Relaxed structures: Fddd InOF(101) on R-3m KDyS2(10-14)

2 cells of InOF(101) on 3 of KDyS2(10-14), with [010] along [20-2-1]; the film is strained by +2.8% and −2.9% in the plane and +0.1% along its normal. The learned potential PET-MAD placed the film on the substrate, for up to three pairs of terminations. DFT then relaxed up to 6 Å on each side of the interface, with the rest of the substrate held and the rest of the film rigid, and the same atoms of each slab alone.

The interface (21 Dy, 56 F, 56 In, 21 K, 56 O and 42 S atoms), relaxed in r2SCAN+rVV10:
252
Lattice="0 8.6279 0 -12.0551 0 0 0 0 53.76" pbc="T T F"
K -12.05 5.969 7.016
K -8.031 5.969 7.016
K -4.013 5.969 7.016
S -10.043 8.453 7.01
S -6.025 8.453 7.01
S -2.007 8.453 7.01
Dy -8.037 1.564 7.394
Dy -4.018 1.564 7.394
Dy 0 1.564 7.394
S -10.044 3.482 7.362
S -6.026 3.482 7.362
S -2.008 3.482 7.362
S -8.036 1.685 10.04
S -4.018 1.685 10.04
S 0.001 1.685 10.04
Dy -10.046 3.602 10.111
Dy -6.028 3.602 10.111
Dy -2.01 3.602 10.111
K -10.044 7.853 10.112
K -6.026 7.853 10.112
K -2.007 7.853 10.112
S -8.037 5.452 10.29
S -4.019 5.452 10.29
S 0 5.452 10.29
S -10.046 3.582 12.888
S -6.028 3.582 12.888
S -2.009 3.582 12.888
K -8.037 1.142 13.069
K -4.018 1.142 13.069
K 0 1.142 13.069
Dy -8.037 5.456 13.069
Dy -4.018 5.456 13.069
Dy 0 5.456 13.069
S -10.046 7.329 13.25
S -6.028 7.329 13.25
S -2.009 7.329 13.25
S -8.037 5.454 15.822
S -4.018 5.454 15.822
S 0 5.454 15.822
K -10.046 3.013 16.003
K -6.028 3.013 16.003
K -2.009 3.013 16.003
Dy -10.046 7.327 16.003
Dy -6.028 7.327 16.003
Dy -2.009 7.327 16.003
S -8.037 0.573 16.184
S -4.018 0.573 16.184
S 0 0.573 16.184
S -10.046 7.325 18.756
S -6.028 7.325 18.756
S -2.009 7.325 18.756
Dy -8.037 0.571 18.937
Dy -4.018 0.571 18.937
Dy 0 0.571 18.937
K -8.037 4.885 18.937
K -4.018 4.885 18.937
K 0 4.885 18.937
S -10.046 2.444 19.118
S -6.028 2.444 19.118
S -2.009 2.444 19.118
S -12.015 0.573 21.7
S -8.039 0.581 21.695
S -4.036 0.575 21.671
Dy -1.965 2.429 21.817
Dy -6.05 2.459 21.82
Dy -10.039 2.497 21.909
K -5.994 6.791 21.899
S -3.996 4.317 22.048
K -10.084 6.783 21.985
K -1.996 6.785 22.037
S -8.015 4.427 22.149
S -0.015 4.337 22.245
S -2.05 2.193 24.432
S -6.1 2.432 24.496
S -9.887 2.445 24.572
Dy -3.984 3.97 24.712
Dy -7.968 4.304 24.947
K -7.991 8.572 24.877
K -4.065 8.612 24.87
Dy -0.071 4.013 25.109
K -11.938 0.145 25.196
S -5.857 6.223 25.17
S -2.291 5.841 25.452
S -10.197 6.031 25.562
F -0.175 2.314 26.541
F -6.847 1.232 26.892
O -3.752 2.793 26.895
O -7.078 4.466 27.077
O -0.469 4.788 27.371
F -4.077 8.234 27.445
F -1.109 8.308 27.536
In -5.816 6.409 27.711
F -10.259 8.344 27.666
O -9.716 2.593 27.759
In -5.65 2.96 27.769
In -2.57 4.548 27.77
In -11.455 6.564 27.819
F -7.592 7.624 27.83
In -2.694 1.114 27.955
In -8.551 0.934 28.103
In -11.612 3.163 28.393
In -8.566 4.171 28.476
O -4.599 4.833 28.583
O -1.677 2.772 28.812
O -10.381 5.028 28.906
O -7.287 2.546 29.009
F -4.738 1.581 29.231
F -2.253 6.011 29.354
F -11.488 1.4 29.564
F -7.72 5.717 29.616
O -5.566 7.092 29.87
O -2.558 0.45 30.016
O -11.684 7.053 29.975
O -8.653 0.446 30.149
F -12.02 3.722 30.715
In -4.502 5.295 30.748
In -4.475 0.084 30.825
F -9.06 3.708 30.818
In -1.515 7.396 30.842
In -10.578 0.063 30.945
In -1.573 2.198 30.88
In -10.612 5.355 30.93
In -7.467 7.398 30.874
In -7.48 2.197 30.979
F -5.904 3.721 30.995
F -2.969 3.841 30.962
O -6.366 0.485 31.678
O -0.442 0.468 31.743
O -9.427 6.983 31.685
O -3.43 6.986 31.666
F -9.953 1.601 32.322
F -3.926 1.601 32.322
F -6.94 5.91 32.322
F -0.913 5.91 32.322
O -7.506 2.686 32.974
O -1.478 2.686 32.974
O -10.52 4.825 32.974
O -4.493 4.825 32.974
In -6.416 0.961 33.778
In -0.388 0.961 33.778
In -9.425 3.105 33.779
In -3.397 3.105 33.779
In -6.411 4.405 33.781
In -0.384 4.405 33.781
In -9.43 6.55 33.778
In -3.402 6.55 33.778
F -10.931 8.074 33.772
F -7.919 8.067 33.769
F -4.904 8.074 33.772
F -1.892 8.067 33.769
O -11.344 2.681 34.579
O -5.317 2.681 34.579
O -8.331 4.831 34.58
O -2.303 4.831 34.58
F -8.882 1.596 35.225
F -2.855 1.596 35.225
F -11.895 5.915 35.224
F -5.868 5.915 35.224
O -6.435 0.511 35.877
O -0.407 0.511 35.877
O -9.448 7 35.877
O -3.42 7 35.877
In -8.353 0.091 36.683
In -2.326 0.091 36.683
In -11.371 2.236 36.681
In -5.344 2.236 36.681
F -9.861 3.753 36.671
F -6.846 3.76 36.675
F -3.834 3.753 36.671
F -0.818 3.76 36.675
In -8.358 5.275 36.68
In -2.33 5.275 36.68
In -11.367 7.419 36.682
In -5.339 7.419 36.682
O -10.273 0.517 37.482
O -4.245 0.517 37.482
O -7.259 6.995 37.482
O -1.231 6.995 37.482
F -7.81 1.601 38.127
F -1.782 1.601 38.127
F -10.824 5.91 38.127
F -4.797 5.91 38.127
O -11.39 2.686 38.779
O -5.362 2.686 38.779
O -8.377 4.825 38.779
O -2.349 4.825 38.779
In -10.3 0.961 39.583
In -4.272 0.961 39.583
In -7.281 3.105 39.584
In -1.254 3.105 39.584
In -10.295 4.405 39.585
In -4.268 4.405 39.585
In -7.286 6.55 39.583
In -1.258 6.55 39.583
F -11.803 8.067 39.574
F -8.787 8.074 39.577
F -5.776 8.067 39.574
F -2.76 8.074 39.577
O -9.201 2.681 40.384
O -3.173 2.681 40.384
O -6.187 4.831 40.385
O -0.16 4.831 40.385
F -6.739 1.596 41.03
F -0.711 1.596 41.03
F -9.752 5.915 41.029
F -3.724 5.915 41.029
O -10.296 0.509 41.668
O -4.269 0.509 41.668
O -7.265 7.01 41.683
O -1.238 7.01 41.683
F -10.772 3.735 42.414
F -4.745 3.735 42.414
In -9.188 7.43 42.439
In -3.16 7.43 42.439
In -6.19 0.11 42.506
In -0.162 0.11 42.506
In -9.222 2.228 42.459
In -3.194 2.228 42.459
F -7.696 3.77 42.494
F -1.669 3.77 42.494
In -6.19 5.28 42.506
In -0.162 5.28 42.506
O -11.093 7.024 43.291
O -5.065 7.024 43.291
O -8.105 0.476 43.373
O -2.078 0.476 43.373
F -8.668 5.946 43.907
F -2.641 5.946 43.907
F -11.552 1.448 44.01
F -5.525 1.448 44.01
O -9.264 2.708 44.459
O -3.237 2.708 44.459
O -6.222 4.87 44.651
O -0.195 4.87 44.651
In -8.148 4.306 45.262
In -2.12 4.306 45.262
In -10.949 6.502 45.337
In -4.922 6.502 45.337
In -8.202 1.007 45.471
In -2.174 1.007 45.471
In -11.1 3.028 45.514
In -5.072 3.028 45.514
F -9.393 7.896 45.722
F -3.365 7.896 45.722
F -6.476 7.882 45.762
F -0.448 7.882 45.762
O -7.031 2.625 46.11
O -1.004 2.625 46.11
O -9.973 4.832 46.151
O -3.946 4.832 46.151
F -9.867 1.707 46.717
F -3.839 1.707 46.717

The strained slab of Fddd InOF(101) alone (56 F, 56 In and 56 O atoms), relaxed in r2SCAN+rVV10:
168
Lattice="0 8.6279 0 -12.0551 0 0 0 0 33.6" pbc="T T F"
F -6.817 1.731 6.777
F -0.789 1.73 6.778
O -6.727 4.85 7.347
O -0.699 4.85 7.348
O -9.661 2.64 7.385
O -3.633 2.64 7.385
F -10.208 7.882 7.726
F -4.182 7.882 7.726
F -7.281 7.926 7.782
F -1.252 7.926 7.782
In -8.487 1.028 8.018
In -2.459 1.028 8.018
In -11.617 3.05 7.979
In -5.589 3.05 7.978
In -11.762 6.51 8.148
In -5.736 6.51 8.149
In -8.543 4.313 8.24
In -2.516 4.313 8.24
O -10.465 4.885 8.84
O -4.438 4.885 8.84
O -7.423 2.719 9.032
O -1.396 2.719 9.032
F -11.153 1.462 9.473
F -5.126 1.462 9.474
F -8.027 5.966 9.583
F -1.998 5.966 9.582
O -8.584 0.487 10.116
O -2.556 0.487 10.116
O -11.623 7.041 10.192
O -5.596 7.041 10.192
In -10.496 0.121 10.976
In -4.469 0.121 10.976
In -7.469 2.241 11.026
In -1.442 2.24 11.026
F -8.988 3.793 10.983
F -2.962 3.792 10.984
In -10.502 5.3 10.977
In -4.474 5.3 10.977
In -7.5 7.45 11.043
In -1.472 7.45 11.043
F -11.936 3.744 11.064
F -5.909 3.744 11.063
O -6.388 0.528 11.817
O -0.36 0.528 11.817
O -9.421 7.023 11.805
O -3.394 7.023 11.805
F -9.933 1.618 12.444
F -3.906 1.618 12.444
F -6.92 5.926 12.444
F -0.892 5.926 12.444
O -7.486 2.703 13.096
O -1.458 2.703 13.096
O -10.5 4.842 13.096
O -4.473 4.842 13.096
In -6.396 0.978 13.9
In -0.368 0.978 13.9
In -9.405 3.122 13.901
In -3.377 3.122 13.901
In -6.391 4.422 13.902
In -0.363 4.422 13.902
In -9.409 6.567 13.9
In -3.382 6.567 13.9
F -10.911 8.091 13.894
F -7.899 8.084 13.891
F -4.883 8.091 13.894
F -1.871 8.084 13.891
O -11.324 2.698 14.701
O -5.296 2.698 14.701
O -8.311 4.848 14.702
O -2.283 4.848 14.702
F -8.862 1.613 15.347
F -2.834 1.613 15.347
F -11.875 5.932 15.346
F -5.848 5.932 15.346
O -6.415 0.528 15.999
O -0.387 0.528 15.999
O -9.428 7.016 15.998
O -3.4 7.016 15.998
In -8.333 0.108 16.805
In -2.305 0.108 16.805
In -11.351 2.253 16.802
In -5.324 2.253 16.802
F -9.841 3.77 16.793
F -6.825 3.777 16.796
F -3.814 3.77 16.793
F -0.798 3.777 16.796
In -8.338 5.292 16.802
In -2.31 5.292 16.802
In -11.346 7.436 16.803
In -5.319 7.436 16.803
O -10.252 0.534 17.604
O -4.225 0.534 17.604
O -7.239 7.012 17.603
O -1.211 7.012 17.603
F -7.79 1.618 18.248
F -1.762 1.618 18.248
F -10.804 5.926 18.249
F -4.776 5.926 18.249
O -11.37 2.703 18.901
O -5.342 2.703 18.901
O -8.357 4.842 18.901
O -2.329 4.842 18.901
In -10.28 0.978 19.705
In -4.252 0.978 19.705
In -7.261 3.122 19.706
In -1.233 3.122 19.706
In -10.275 4.422 19.707
In -4.247 4.422 19.707
In -7.266 6.567 19.705
In -1.238 6.567 19.705
F -11.783 8.084 19.695
F -8.767 8.091 19.699
F -5.755 8.084 19.695
F -2.74 8.091 19.699
O -9.181 2.698 20.506
O -3.153 2.698 20.506
O -6.167 4.848 20.507
O -0.139 4.848 20.507
F -6.718 1.613 21.151
F -0.691 1.613 21.151
F -9.732 5.932 21.151
F -3.704 5.932 21.151
O -10.276 0.526 21.79
O -4.248 0.526 21.79
O -7.245 7.027 21.804
O -1.217 7.027 21.804
F -10.752 3.752 22.535
F -4.724 3.752 22.535
In -6.169 0.127 22.628
In -0.142 0.127 22.628
In -9.202 2.244 22.581
In -3.174 2.244 22.581
F -7.676 3.787 22.616
F -1.649 3.787 22.616
In -6.17 5.297 22.628
In -0.142 5.297 22.628
In -9.168 7.447 22.561
In -3.14 7.447 22.561
O -11.073 7.041 23.412
O -5.045 7.041 23.412
O -8.085 0.492 23.494
O -2.058 0.492 23.494
F -8.648 5.963 24.029
F -2.621 5.963 24.029
F -11.532 1.465 24.132
F -5.504 1.465 24.132
O -9.244 2.724 24.581
O -3.217 2.724 24.581
O -6.202 4.887 24.773
O -0.175 4.887 24.773
In -8.127 4.322 25.384
In -2.1 4.322 25.384
In -10.929 6.519 25.459
In -4.902 6.519 25.459
In -8.181 1.024 25.593
In -2.154 1.024 25.593
In -11.079 3.045 25.636
In -5.052 3.045 25.636
F -9.372 7.912 25.844
F -3.345 7.912 25.844
F -6.456 7.899 25.884
F -0.428 7.899 25.884
O -7.011 2.642 26.232
O -0.984 2.642 26.232
O -9.953 4.849 26.273
O -3.926 4.849 26.273
F -9.847 1.724 26.838
F -3.819 1.724 26.838
